Relaxed structures: R-3m RbSmO2(0001) on P-3m1 MgI2(0001)

4 cells of RbSmO2(0001) on 3 of MgI2(0001), with [11-20] along [1-100]; the film is strained by +0.7% and +0.7% in the plane and −0.3% along its normal. The learned potential PET-MAD placed the film on the substrate, for up to three pairs of terminations. DFT then relaxed up to 6 Å on each side of the interface, with the rest of the substrate held and the rest of the film rigid, and the same atoms of each slab alone.

The interface (18 I, 9 Mg, 24 O, 12 Rb and 12 Sm atoms), relaxed in r2SCAN+rVV10:
75
Lattice="0 7.1972 0 -6.233 -3.5986 0 0 0 53.76" pbc="T T F"
I -2.08 1.196 7.155
I -4.158 4.794 7.155
I -0.003 4.794 7.155
Mg -4.16 -0.006 8.809
Mg -2.083 3.593 8.809
Mg -0.005 7.192 8.809
I -4.16 2.395 10.47
I -0.005 2.395 10.47
I -2.083 5.993 10.47
I -4.155 -2.399 13.99
I -2.078 1.2 13.99
I 0 4.798 13.99
Mg -4.155 0 15.656
Mg 0 0 15.656
Mg -2.078 3.599 15.656
I -2.078 -1.2 17.321
I -4.155 2.399 17.321
I 0 2.399 17.321
I -4.156 -2.396 20.826
I -6.232 1.204 20.826
I -2.078 1.199 20.819
Mg -6.225 -3.586 22.483
Mg -4.166 0.011 22.482
Mg -2.078 3.583 22.477
I -2.081 -1.198 24.138
I -4.155 2.403 24.175
I -0.004 2.405 24.175
Rb -2.077 -1.188 27.923
Rb -2.088 2.412 27.884
O -0.998 0.618 29.647
O -0.998 4.209 29.647
O -3.941 -1.184 29.794
O -3.939 2.414 29.787
Sm -6.069 -1.183 30.765
Sm -6.065 2.415 30.77
Sm -2.98 0.617 30.945
Sm -2.98 4.212 30.947
O -5.106 0.617 31.99
O -5.105 4.211 31.99
O -1.89 2.415 32.066
O -1.888 6.013 32.063
Rb -4.01 -1.184 34.092
Rb -0.893 0.615 34.092
Rb -4.01 2.415 34.092
Rb -0.893 4.214 34.092
O -6.087 -1.184 36.163
O -2.971 0.615 36.163
O -6.087 2.415 36.163
O -2.971 4.214 36.163
Sm -5.048 0.615 37.335
Sm -1.932 2.415 37.335
Sm -5.048 4.214 37.335
Sm -1.932 6.013 37.335
O -4.01 -1.184 38.507
O -0.893 0.615 38.507
O -4.01 2.414 38.507
O -0.893 4.214 38.507
Rb -6.087 -1.184 40.577
Rb -2.971 0.615 40.577
Rb -6.087 2.415 40.577
Rb -2.971 4.214 40.577
O -1.965 2.41 42.607
O -1.965 6.009 42.607
O -5.008 0.612 42.659
O -5.008 4.21 42.659
Sm -0.878 0.613 43.69
Sm -0.878 4.211 43.69
Sm -4.032 -1.189 43.82
Sm -4.032 2.409 43.82
O -6.143 -1.188 44.767
O -6.143 2.411 44.767
O -2.889 0.613 44.89
O -2.889 4.211 44.89
Rb -1.799 2.414 46.692
Rb -1.799 6.013 46.692

The strained slab of R-3m RbSmO2(0001) alone (24 O, 12 Rb and 12 Sm atoms), relaxed in r2SCAN+rVV10:
48
Lattice="0 7.1972 0 -6.233 -3.5986 0 0 0 32" pbc="T T F"
Rb -2.09 -1.179 6.581
Rb -2.091 2.42 6.581
O -1.001 0.621 8.303
O -1.001 4.219 8.303
O -3.938 -1.179 8.451
O -3.939 2.42 8.451
Sm -6.069 -1.178 9.436
Sm -6.068 2.42 9.436
Sm -2.982 0.621 9.614
Sm -2.981 4.22 9.614
O -5.107 0.62 10.653
O -1.887 2.42 10.728
O -5.108 4.219 10.653
O -1.886 6.018 10.728
Rb -4.011 -1.178 12.76
Rb -0.895 0.622 12.76
Rb -4.011 2.421 12.76
Rb -0.895 4.22 12.76
O -6.088 -1.178 14.83
O -2.972 0.622 14.83
O -6.088 2.421 14.83
O -2.972 4.22 14.83
Sm -5.05 0.622 16.002
Sm -1.933 2.421 16.002
Sm -5.05 4.22 16.002
Sm -1.933 6.02 16.002
O -4.011 -1.178 17.174
O -0.894 0.621 17.174
O -4.011 2.421 17.174
O -0.894 4.22 17.174
Rb -6.089 -1.178 19.244
Rb -2.972 0.622 19.244
Rb -6.089 2.421 19.244
Rb -2.972 4.22 19.244
O -5.01 0.618 21.326
O -1.967 2.416 21.274
O -5.01 4.216 21.326
O -1.967 6.015 21.274
Sm -0.879 0.619 22.357
Sm -0.879 4.217 22.357
Sm -4.034 -1.183 22.488
Sm -4.034 2.416 22.488
O -6.144 -1.182 23.435
O -6.144 2.417 23.435
O -2.891 0.619 23.558
O -2.891 4.217 23.558
Rb -1.801 2.421 25.36
Rb -1.801 6.019 25.36
